Relaxed surfaces of MoDy5B6O18 (P-1)

Miller indices refer to the conventional cell with roughly a = 8.5 Å, b = 8.6 Å, c = 6.2 Å, alpha = 103.3°, beta = 62.4°, gamma = 119.8°. A slab's termination, or an adsorbate's site, needn't be the most stable one. Unless it was free, the lattice is the bulk crystal's, which may come from another functional.

A (11-1) slab with H2O added as an adsorbate (18 B, 15 Dy, 2 H, 3 Mo and 55 O atoms, net moment 9 μB), relaxed in r2SCAN with the first 54 atoms held:
93
Lattice="9.3174 0 0 -1.5031 12.5412 0 0 0 23.1503" pbc="T T F"
O 1.843 0.307 6.503
O 0.639 4.488 6.703
O 2.504 8.854 6.67
O 7.501 0.322 6.758
O 4.906 3.673 6.779
O 7.259 8.406 6.861
O 3.681 11.006 6.957
O 5.704 6.478 7.071
O -1.04 10.904 7.12
B 2.695 10.089 7.205
B 6.16 7.762 7.328
B -0.545 12.173 7.311
B 6.982 1.385 7.407
Dy 0.696 2.444 7.38
O 7.631 2.63 7.404
Mo 6.641 4.557 7.424
B 0.278 5.592 7.385
O 1.036 6.765 7.413
Dy 0.06 8.854 7.398
Dy 6.003 10.776 7.355
B 3.789 3.694 7.535
Dy 3.392 6.983 7.535
Dy 3.826 0.329 7.58
O 2.996 2.563 7.755
O 8.407 5.609 8.143
O 5.254 8.542 8.084
O 1.659 10.505 8.075
O 5.819 1.236 8.195
O 3.39 4.849 8.234
O 0.563 0.403 8.401
O 6.071 4.211 9.357
O 0.641 3.315 9.509
O -0.541 8.47 9.516
O 6.099 11.425 9.492
O 3.192 7.543 9.629
O 3.311 0.09 9.69
O 4.042 10.342 10.012
Dy 2.638 4.101 10.199
B 5.66 5.263 10.163
O 6.294 6.468 10.152
B 4.879 11.417 10.152
Mo 0 0 10.325
O 8.262 1.848 10.348
Dy 6.016 2.06 10.254
B 8.881 3.072 10.319
Dy -0.752 6.271 10.325
B -1.066 9.469 10.332
O -0.447 10.693 10.303
Dy 1.798 10.481 10.396
B 2.935 1.124 10.498
O 1.52 6.073 10.499
B 2.154 7.278 10.487
Dy 5.176 8.44 10.452
O 3.772 2.199 10.639
O 4.623 4.996 11.025
O 4.508 12.451 10.964
O 8.353 4.071 11.136
O 7.174 9.228 11.15
O 1.715 1.115 11.157
O 1.765 8.336 11.284
O 7.27 12.15 12.261
O 4.464 7.702 12.437
O -0.621 6.958 12.502
O 1.987 11.325 12.455
O 6.155 2.038 12.575
O 2.517 3.988 12.571
O 4.837 9.992 12.889
Dy 4.401 5.567 13.113
B 4.035 8.861 13.116
Dy 3.983 12.214 13.071
Dy 7.744 3.7 13.248
O 0.157 9.941 13.226
B 0.825 11.171 13.243
B 8.363 0.387 13.344
Dy 1.82 1.758 13.291
B 1.639 4.801 13.327
O 6.76 5.805 13.262
B 7.535 6.955 13.28
Mo 1.153 8.009 13.272
Dy 7.117 10.119 13.255
B 5.12 2.46 13.444
O 8.855 1.658 13.532
O 2.133 6.069 13.573
O 4.132 1.546 13.697
O 0.515 4.213 13.817
O 2.921 8.898 13.861
O 0.322 12.232 13.911
O 5.312 3.699 13.973
O 7.245 8.048 14.054
O 5.975 12.247 14.145
H -0.703 7.868 15.04
O 0.266 7.754 15.268
H 0.39 6.844 15.564

A (11-1) slab with H2O added as an adsorbate (18 B, 15 Dy, 2 H, 3 Mo and 55 O atoms, net moment 9 μB), relaxed in r2SCAN with the first 54 atoms held:
93
Lattice="9.3174 0 0 -1.5031 12.5412 0 0 0 23.1503" pbc="T T F"
O 1.843 0.307 6.503
O 0.639 4.488 6.703
O 2.504 8.854 6.67
O 7.501 0.322 6.758
O 4.906 3.673 6.779
O 7.259 8.406 6.861
O 3.681 11.006 6.957
O 5.704 6.478 7.071
O -1.04 10.904 7.12
B 2.695 10.089 7.205
B 6.16 7.762 7.328
B -0.545 12.173 7.311
B 6.982 1.385 7.407
Dy 0.696 2.444 7.38
O 7.631 2.63 7.404
Mo 6.641 4.557 7.424
B 0.278 5.592 7.385
O 1.036 6.765 7.413
Dy 0.06 8.854 7.398
Dy 6.003 10.776 7.355
B 3.789 3.694 7.535
Dy 3.392 6.983 7.535
Dy 3.826 0.329 7.58
O 2.996 2.563 7.755
O 8.407 5.609 8.143
O 5.254 8.542 8.084
O 1.659 10.505 8.075
O 5.819 1.236 8.195
O 3.39 4.849 8.234
O 0.563 0.403 8.401
O 6.071 4.211 9.357
O 0.641 3.315 9.509
O -0.541 8.47 9.516
O 6.099 11.425 9.492
O 3.192 7.543 9.629
O 3.311 0.09 9.69
O 4.042 10.342 10.012
Dy 2.638 4.101 10.199
B 5.66 5.263 10.163
O 6.294 6.468 10.152
B 4.879 11.417 10.152
Mo 0 0 10.325
O 8.262 1.848 10.348
Dy 6.016 2.06 10.254
B 8.881 3.072 10.319
Dy -0.752 6.271 10.325
B -1.066 9.469 10.332
O -0.447 10.693 10.303
Dy 1.798 10.481 10.396
B 2.935 1.124 10.498
O 1.52 6.073 10.499
B 2.154 7.278 10.487
Dy 5.176 8.44 10.452
O 3.772 2.199 10.639
O 4.627 4.997 11.024
O 4.501 12.448 10.96
O 8.359 4.069 11.137
O 7.178 9.227 11.15
O 1.717 1.111 11.162
O 1.734 8.333 11.294
O 7.25 12.116 12.244
O 4.376 7.685 12.355
O -0.603 7.002 12.515
O 2 11.269 12.475
O 6.161 1.99 12.577
O 2.542 3.987 12.581
O 4.823 9.951 12.884
B 4.025 8.822 13.086
Dy 3.99 12.2 13.067
Dy 7.74 3.656 13.25
Dy 4.415 5.552 13.192
O 6.816 5.745 13.188
Mo 1.186 7.97 13.232
B 8.364 0.341 13.342
Dy 1.81 1.764 13.3
B 1.63 4.763 13.33
B 7.527 6.933 13.257
O 0.177 9.893 13.27
Dy 7.126 10.094 13.257
B 0.831 11.139 13.257
B 5.126 2.424 13.442
O 8.853 1.607 13.537
O 2.066 6.052 13.59
O 4.131 1.514 13.688
O 0.533 4.112 13.798
O 2.952 8.818 13.918
O 0.309 12.208 13.89
O 5.333 3.654 13.973
O 7.087 8.001 13.984
O 5.984 12.186 14.145
H 5.719 7.364 14.818
O 4.875 6.898 15.091
H 4.187 7.584 15.14

A (11-1) slab with NH3 added as an adsorbate (18 B, 15 Dy, 3 H, 3 Mo, 1 N and 54 O atoms, net moment 9 μB), relaxed in r2SCAN with the first 54 atoms held:
94
Lattice="9.3174 0 0 -1.5031 12.5412 0 0 0 23.1503" pbc="T T F"
O 1.843 0.307 6.503
O 0.639 4.488 6.703
O 2.504 8.854 6.67
O 7.501 0.322 6.758
O 4.906 3.673 6.779
O 7.259 8.406 6.861
O 3.681 11.006 6.957
O 5.704 6.478 7.071
O -1.04 10.904 7.12
B 2.695 10.089 7.205
B 6.16 7.762 7.328
B -0.545 12.173 7.311
B 6.982 1.385 7.407
Dy 0.696 2.444 7.38
O 7.631 2.63 7.404
Mo 6.641 4.557 7.424
B 0.278 5.592 7.385
O 1.036 6.765 7.413
Dy 0.06 8.854 7.398
Dy 6.003 10.776 7.355
B 3.789 3.694 7.535
Dy 3.392 6.983 7.535
Dy 3.826 0.329 7.58
O 2.996 2.563 7.755
O 8.407 5.609 8.143
O 5.254 8.542 8.084
O 1.659 10.505 8.075
O 5.819 1.236 8.195
O 3.39 4.849 8.234
O 0.563 0.403 8.401
O 6.071 4.211 9.357
O 0.641 3.315 9.509
O -0.541 8.47 9.516
O 6.099 11.425 9.492
O 3.192 7.543 9.629
O 3.311 0.09 9.69
O 4.042 10.342 10.012
Dy 2.638 4.101 10.199
B 5.66 5.263 10.163
O 6.294 6.468 10.152
B 4.879 11.417 10.152
Mo 0 0 10.325
O 8.262 1.848 10.348
Dy 6.016 2.06 10.254
B 8.881 3.072 10.319
Dy -0.752 6.271 10.325
B -1.066 9.469 10.332
O -0.447 10.693 10.303
Dy 1.798 10.481 10.396
B 2.935 1.124 10.498
O 1.52 6.073 10.499
B 2.154 7.278 10.487
Dy 5.176 8.44 10.452
O 3.772 2.199 10.639
O 4.624 4.994 11.023
O 4.506 12.452 10.962
O 8.354 4.071 11.137
O 7.172 9.229 11.144
O 1.715 1.113 11.159
O 1.75 8.335 11.277
O 7.269 12.15 12.26
O 4.441 7.697 12.428
O -0.621 6.956 12.516
O 1.98 11.312 12.463
O 6.15 2.04 12.577
O 2.535 3.972 12.564
O 4.815 9.987 12.881
Dy 4.412 5.561 13.109
B 4.027 8.851 13.123
Dy 3.978 12.211 13.064
Dy 7.75 3.694 13.249
Dy 7.107 10.103 13.247
B 8.358 0.376 13.347
Dy 1.812 1.758 13.292
B 1.654 4.776 13.323
O 6.765 5.787 13.267
B 7.521 6.96 13.281
Mo 1.155 7.992 13.289
O 0.157 9.934 13.268
B 0.823 11.167 13.26
O 8.849 1.646 13.545
B 5.117 2.456 13.451
O 2.141 6.047 13.57
O 4.132 1.538 13.703
O 0.54 4.169 13.815
O 2.931 8.874 13.902
O 0.329 12.232 13.93
O 5.307 3.691 13.988
O 7.171 8.058 14.001
O 5.966 12.234 14.145
N 0.468 7.751 15.382
H -0.546 7.872 15.381
H 0.699 6.826 15.728
H 0.892 8.438 15.996

A (11-1) slab with NH3 added as an adsorbate (18 B, 15 Dy, 3 H, 3 Mo, 1 N and 54 O atoms, net moment 9 μB), relaxed in r2SCAN with the first 54 atoms held:
94
Lattice="9.3174 0 0 -1.5031 12.5412 0 0 0 23.1503" pbc="T T F"
O 1.843 0.307 6.503
O 0.639 4.488 6.703
O 2.504 8.854 6.67
O 7.501 0.322 6.758
O 4.906 3.673 6.779
O 7.259 8.406 6.861
O 3.681 11.006 6.957
O 5.704 6.478 7.071
O -1.04 10.904 7.12
B 2.695 10.089 7.205
B 6.16 7.762 7.328
B -0.545 12.173 7.311
B 6.982 1.385 7.407
Dy 0.696 2.444 7.38
O 7.631 2.63 7.404
Mo 6.641 4.557 7.424
B 0.278 5.592 7.385
O 1.036 6.765 7.413
Dy 0.06 8.854 7.398
Dy 6.003 10.776 7.355
B 3.789 3.694 7.535
Dy 3.392 6.983 7.535
Dy 3.826 0.329 7.58
O 2.996 2.563 7.755
O 8.407 5.609 8.143
O 5.254 8.542 8.084
O 1.659 10.505 8.075
O 5.819 1.236 8.195
O 3.39 4.849 8.234
O 0.563 0.403 8.401
O 6.071 4.211 9.357
O 0.641 3.315 9.509
O -0.541 8.47 9.516
O 6.099 11.425 9.492
O 3.192 7.543 9.629
O 3.311 0.09 9.69
O 4.042 10.342 10.012
Dy 2.638 4.101 10.199
B 5.66 5.263 10.163
O 6.294 6.468 10.152
B 4.879 11.417 10.152
Mo 0 0 10.325
O 8.262 1.848 10.348
Dy 6.016 2.06 10.254
B 8.881 3.072 10.319
Dy -0.752 6.271 10.325
B -1.066 9.469 10.332
O -0.447 10.693 10.303
Dy 1.798 10.481 10.396
B 2.935 1.124 10.498
O 1.52 6.073 10.499
B 2.154 7.278 10.487
Dy 5.176 8.44 10.452
O 3.772 2.199 10.639
O 4.625 5 11.02
O 4.503 12.45 10.96
O 8.358 4.07 11.135
O 7.175 9.228 11.146
O 1.716 1.113 11.16
O 1.742 8.335 11.292
O 7.252 12.129 12.249
O 4.408 7.698 12.4
O -0.589 6.979 12.5
O 1.998 11.299 12.462
O 6.155 2.011 12.577
O 2.539 3.994 12.582
O 4.822 9.975 12.9
B 4.024 8.844 13.105
Dy 3.991 12.212 13.067
Dy 7.741 3.674 13.246
Dy 4.406 5.559 13.189
O 6.818 5.764 13.213
Mo 1.175 7.985 13.223
B 0.834 11.157 13.25
B 8.363 0.356 13.344
Dy 1.809 1.77 13.294
B 1.626 4.774 13.328
B 7.548 6.944 13.263
O 0.181 9.913 13.253
Dy 7.127 10.097 13.257
O 8.855 1.623 13.538
B 5.126 2.439 13.452
O 2.062 6.064 13.581
O 4.132 1.529 13.7
O 0.533 4.123 13.806
O 2.925 8.86 13.896
O 0.317 12.22 13.899
O 5.336 3.667 13.992
O 7.165 8.032 13.984
O 5.981 12.211 14.151
H 5.666 7.296 15.065
N 4.786 6.812 15.29
H 4.058 7.518 15.378
H 4.896 6.351 16.184

A (11-1) slab (18 B, 15 Dy, 3 Mo and 54 O atoms, net moment 9 μB), relaxed in HSE06+D4 with the first 54 atoms held:
90
Lattice="9.3174 0 0 -1.5031 12.5412 0 0 0 23.1503" pbc="T T F"
O 1.843 0.307 6.503
O 0.639 4.488 6.703
O 2.504 8.854 6.67
O 7.501 0.322 6.758
O 4.906 3.673 6.779
O 7.259 8.406 6.861
O 3.681 11.006 6.957
O 5.704 6.478 7.071
O -1.04 10.904 7.12
B 2.695 10.089 7.205
B 6.16 7.762 7.328
B -0.545 12.173 7.311
B 6.982 1.385 7.407
Dy 0.696 2.444 7.38
O 7.631 2.63 7.404
Mo 6.641 4.557 7.424
B 0.278 5.592 7.385
O 1.036 6.765 7.413
Dy 0.06 8.854 7.398
Dy 6.003 10.776 7.355
B 3.789 3.694 7.535
Dy 3.392 6.983 7.535
Dy 3.826 0.329 7.58
O 2.996 2.563 7.755
O 8.407 5.609 8.143
O 5.254 8.542 8.084
O 1.659 10.505 8.075
O 5.819 1.236 8.195
O 3.39 4.849 8.234
O 0.563 0.403 8.401
O 6.071 4.211 9.357
O 0.641 3.315 9.509
O -0.541 8.47 9.516
O 6.099 11.425 9.492
O 3.192 7.543 9.629
O 3.311 0.09 9.69
O 4.042 10.342 10.012
Dy 2.638 4.101 10.199
B 5.66 5.263 10.163
O 6.294 6.468 10.152
B 4.879 11.417 10.152
Mo 0 0 10.325
O 8.262 1.848 10.348
Dy 6.016 2.06 10.254
B 8.881 3.072 10.319
Dy -0.752 6.271 10.325
B -1.066 9.469 10.332
O -0.447 10.693 10.303
Dy 1.798 10.481 10.396
B 2.935 1.124 10.498
O 1.52 6.073 10.499
B 2.154 7.278 10.487
Dy 5.176 8.44 10.452
O 3.772 2.199 10.639
O 4.62 5.004 11.015
O 4.506 12.451 10.956
O 1.717 1.109 11.149
O 8.357 4.072 11.125
O 7.169 9.232 11.13
O 1.739 8.33 11.282
O 7.278 12.142 12.246
O 4.432 7.706 12.411
O 1.996 11.303 12.445
O -0.589 6.95 12.495
O 6.158 2.05 12.557
O 2.534 4.003 12.558
O 4.817 9.984 12.901
Dy 4.421 5.57 13.099
B 4.026 8.853 13.109
Dy 3.985 12.217 13.057
Dy 7.758 3.701 13.237
O 6.786 5.787 13.217
B 7.542 6.958 13.248
Mo 1.173 7.99 13.205
O 0.189 9.911 13.231
Dy 7.118 10.097 13.247
B 0.839 11.149 13.233
B 8.368 0.383 13.317
Dy 1.825 1.74 13.276
B 1.639 4.801 13.301
B 5.122 2.462 13.417
O 8.869 1.648 13.507
O 2.112 6.079 13.545
O 4.142 1.541 13.666
O 0.529 4.188 13.771
O 2.903 8.865 13.849
O 5.302 3.697 13.947
O 7.18 8.061 13.929
O 0.333 12.211 13.888
O 5.965 12.26 14.111

A (11-1) slab with H2O added as an adsorbate (18 B, 15 Dy, 2 H, 3 Mo and 55 O atoms, net moment 9 μB), relaxed in HSE06+D4 with the first 54 atoms held:
93
Lattice="9.3174 0 0 -1.5031 12.5412 0 0 0 23.1503" pbc="T T F"
O 1.843 0.307 6.503
O 0.639 4.488 6.703
O 2.504 8.854 6.67
O 7.501 0.322 6.758
O 4.906 3.673 6.779
O 7.259 8.406 6.861
O 3.681 11.006 6.957
O 5.704 6.478 7.071
O -1.04 10.904 7.12
B 2.695 10.089 7.205
B 6.16 7.762 7.328
B -0.545 12.173 7.311
B 6.982 1.385 7.407
Dy 0.696 2.444 7.38
O 7.631 2.63 7.404
Mo 6.641 4.557 7.424
B 0.278 5.592 7.385
O 1.036 6.765 7.413
Dy 0.06 8.854 7.398
Dy 6.003 10.776 7.355
B 3.789 3.694 7.535
Dy 3.392 6.983 7.535
Dy 3.826 0.329 7.58
O 2.996 2.563 7.755
O 8.407 5.609 8.143
O 5.254 8.542 8.084
O 1.659 10.505 8.075
O 5.819 1.236 8.195
O 3.39 4.849 8.234
O 0.563 0.403 8.401
O 6.071 4.211 9.357
O 0.641 3.315 9.509
O -0.541 8.47 9.516
O 6.099 11.425 9.492
O 3.192 7.543 9.629
O 3.311 0.09 9.69
O 4.042 10.342 10.012
Dy 2.638 4.101 10.199
B 5.66 5.263 10.163
O 6.294 6.468 10.152
B 4.879 11.417 10.152
Mo 0 0 10.325
O 8.262 1.848 10.348
Dy 6.016 2.06 10.254
B 8.881 3.072 10.319
Dy -0.752 6.271 10.325
B -1.066 9.469 10.332
O -0.447 10.693 10.303
Dy 1.798 10.481 10.396
B 2.935 1.124 10.498
O 1.52 6.073 10.499
B 2.154 7.278 10.487
Dy 5.176 8.44 10.452
O 3.772 2.199 10.639
O 4.625 5.001 11.017
O 4.5 12.449 10.953
O 8.359 4.069 11.129
O 7.173 9.231 11.138
O 1.717 1.108 11.153
O 1.731 8.333 11.284
O 7.259 12.117 12.233
O 4.378 7.695 12.347
O -0.601 7.016 12.505
O 2.001 11.266 12.465
O 6.163 1.996 12.561
O 2.528 3.993 12.572
O 4.817 9.954 12.882
B 4.019 8.827 13.075
Dy 3.986 12.203 13.051
Dy 7.74 3.662 13.234
Dy 4.416 5.564 13.175
O 6.825 5.753 13.171
B 7.53 6.94 13.241
Mo 1.181 7.978 13.21
Dy 7.122 10.095 13.235
B 0.835 11.137 13.245
B 8.366 0.347 13.319
Dy 1.814 1.752 13.281
B 1.618 4.777 13.308
O 0.18 9.895 13.258
B 5.127 2.43 13.415
O 8.859 1.609 13.514
O 2.057 6.065 13.552
O 4.138 1.519 13.663
O 0.522 4.133 13.777
O 5.33 3.661 13.938
O 2.944 8.816 13.897
O 0.319 12.205 13.877
O 7.084 8.006 13.964
O 5.981 12.197 14.115
H 5.725 7.37 14.803
O 4.881 6.91 15.073
H 4.197 7.595 15.121

A (11-1) slab with H2O added as an adsorbate (18 B, 15 Dy, 2 H, 3 Mo and 55 O atoms, net moment 9 μB), relaxed in HSE06+D4 with the first 54 atoms held:
93
Lattice="9.3174 0 0 -1.5031 12.5412 0 0 0 23.1503" pbc="T T F"
O 1.843 0.307 6.503
O 0.639 4.488 6.703
O 2.504 8.854 6.67
O 7.501 0.322 6.758
O 4.906 3.673 6.779
O 7.259 8.406 6.861
O 3.681 11.006 6.957
O 5.704 6.478 7.071
O -1.04 10.904 7.12
B 2.695 10.089 7.205
B 6.16 7.762 7.328
B -0.545 12.173 7.311
B 6.982 1.385 7.407
Dy 0.696 2.444 7.38
O 7.631 2.63 7.404
Mo 6.641 4.557 7.424
B 0.278 5.592 7.385
O 1.036 6.765 7.413
Dy 0.06 8.854 7.398
Dy 6.003 10.776 7.355
B 3.789 3.694 7.535
Dy 3.392 6.983 7.535
Dy 3.826 0.329 7.58
O 2.996 2.563 7.755
O 8.407 5.609 8.143
O 5.254 8.542 8.084
O 1.659 10.505 8.075
O 5.819 1.236 8.195
O 3.39 4.849 8.234
O 0.563 0.403 8.401
O 6.071 4.211 9.357
O 0.641 3.315 9.509
O -0.541 8.47 9.516
O 6.099 11.425 9.492
O 3.192 7.543 9.629
O 3.311 0.09 9.69
O 4.042 10.342 10.012
Dy 2.638 4.101 10.199
B 5.66 5.263 10.163
O 6.294 6.468 10.152
B 4.879 11.417 10.152
Mo 0 0 10.325
O 8.262 1.848 10.348
Dy 6.016 2.06 10.254
B 8.881 3.072 10.319
Dy -0.752 6.271 10.325
B -1.066 9.469 10.332
O -0.447 10.693 10.303
Dy 1.798 10.481 10.396
B 2.935 1.124 10.498
O 1.52 6.073 10.499
B 2.154 7.278 10.487
Dy 5.176 8.44 10.452
O 3.772 2.199 10.639
O 4.62 5.002 11.017
O 4.508 12.451 10.958
O 1.716 1.11 11.148
O 8.354 4.071 11.127
O 7.17 9.232 11.138
O 1.76 8.335 11.275
O 7.28 12.15 12.25
O 4.467 7.71 12.43
O 1.99 11.322 12.445
O -0.619 6.975 12.486
O 6.158 2.048 12.559
O 2.498 3.99 12.563
O 4.836 9.992 12.888
Dy 4.401 5.577 13.096
B 4.034 8.864 13.106
Dy 3.981 12.213 13.056
Dy 7.748 3.705 13.233
O 6.769 5.811 13.239
Mo 1.152 8.014 13.249
O 0.162 9.941 13.204
Dy 7.118 10.116 13.231
B 0.831 11.165 13.228
B 8.368 0.393 13.321
Dy 1.83 1.739 13.271
B 1.627 4.815 13.307
B 7.539 6.962 13.26
B 5.123 2.465 13.418
O 8.866 1.659 13.508
O 2.129 6.08 13.539
O 4.143 1.548 13.671
O 0.498 4.244 13.796
O 2.915 8.896 13.837
O 5.306 3.705 13.939
O 0.334 12.224 13.899
O 7.245 8.05 14.032
O 5.971 12.262 14.114
H -0.705 7.879 15.015
O 0.262 7.77 15.239
H 0.389 6.872 15.559

A (11-1) slab with NH3 added as an adsorbate (18 B, 15 Dy, 3 H, 3 Mo, 1 N and 54 O atoms, net moment 9 μB), relaxed in HSE06+D4 with the first 54 atoms held:
94
Lattice="9.3174 0 0 -1.5031 12.5412 0 0 0 23.1503" pbc="T T F"
O 1.843 0.307 6.503
O 0.639 4.488 6.703
O 2.504 8.854 6.67
O 7.501 0.322 6.758
O 4.906 3.673 6.779
O 7.259 8.406 6.861
O 3.681 11.006 6.957
O 5.704 6.478 7.071
O -1.04 10.904 7.12
B 2.695 10.089 7.205
B 6.16 7.762 7.328
B -0.545 12.173 7.311
B 6.982 1.385 7.407
Dy 0.696 2.444 7.38
O 7.631 2.63 7.404
Mo 6.641 4.557 7.424
B 0.278 5.592 7.385
O 1.036 6.765 7.413
Dy 0.06 8.854 7.398
Dy 6.003 10.776 7.355
B 3.789 3.694 7.535
Dy 3.392 6.983 7.535
Dy 3.826 0.329 7.58
O 2.996 2.563 7.755
O 8.407 5.609 8.143
O 5.254 8.542 8.084
O 1.659 10.505 8.075
O 5.819 1.236 8.195
O 3.39 4.849 8.234
O 0.563 0.403 8.401
O 6.071 4.211 9.357
O 0.641 3.315 9.509
O -0.541 8.47 9.516
O 6.099 11.425 9.492
O 3.192 7.543 9.629
O 3.311 0.09 9.69
O 4.042 10.342 10.012
Dy 2.638 4.101 10.199
B 5.66 5.263 10.163
O 6.294 6.468 10.152
B 4.879 11.417 10.152
Mo 0 0 10.325
O 8.262 1.848 10.348
Dy 6.016 2.06 10.254
B 8.881 3.072 10.319
Dy -0.752 6.271 10.325
B -1.066 9.469 10.332
O -0.447 10.693 10.303
Dy 1.798 10.481 10.396
B 2.935 1.124 10.498
O 1.52 6.073 10.499
B 2.154 7.278 10.487
Dy 5.176 8.44 10.452
O 3.772 2.199 10.639
O 4.622 5 11.016
O 4.508 12.452 10.957
O 8.357 4.071 11.129
O 7.168 9.233 11.132
O 1.717 1.106 11.151
O 1.748 8.335 11.267
O 7.284 12.153 12.253
O 4.45 7.711 12.425
O -0.619 6.974 12.502
O 1.988 11.311 12.453
O 6.158 2.054 12.559
O 2.509 3.977 12.556
O 4.82 9.992 12.891
Dy 4.415 5.576 13.093
B 4.03 8.859 13.116
Dy 3.981 12.214 13.052
Dy 7.755 3.707 13.234
O 6.776 5.799 13.248
O 0.167 9.936 13.245
Dy 7.113 10.104 13.225
B 0.835 11.162 13.246
B 8.368 0.389 13.325
Dy 1.828 1.74 13.272
B 1.642 4.799 13.307
B 7.528 6.97 13.266
Mo 1.157 7.997 13.264
B 5.125 2.464 13.424
O 8.867 1.654 13.52
O 2.144 6.063 13.535
O 4.147 1.544 13.675
O 0.519 4.218 13.799
O 2.924 8.878 13.873
O 0.349 12.225 13.919
O 5.305 3.701 13.953
O 7.18 8.062 13.991
O 5.968 12.258 14.115
N 0.458 7.751 15.339
H -0.555 7.878 15.314
H 0.674 6.823 15.682
H 0.874 8.431 15.962
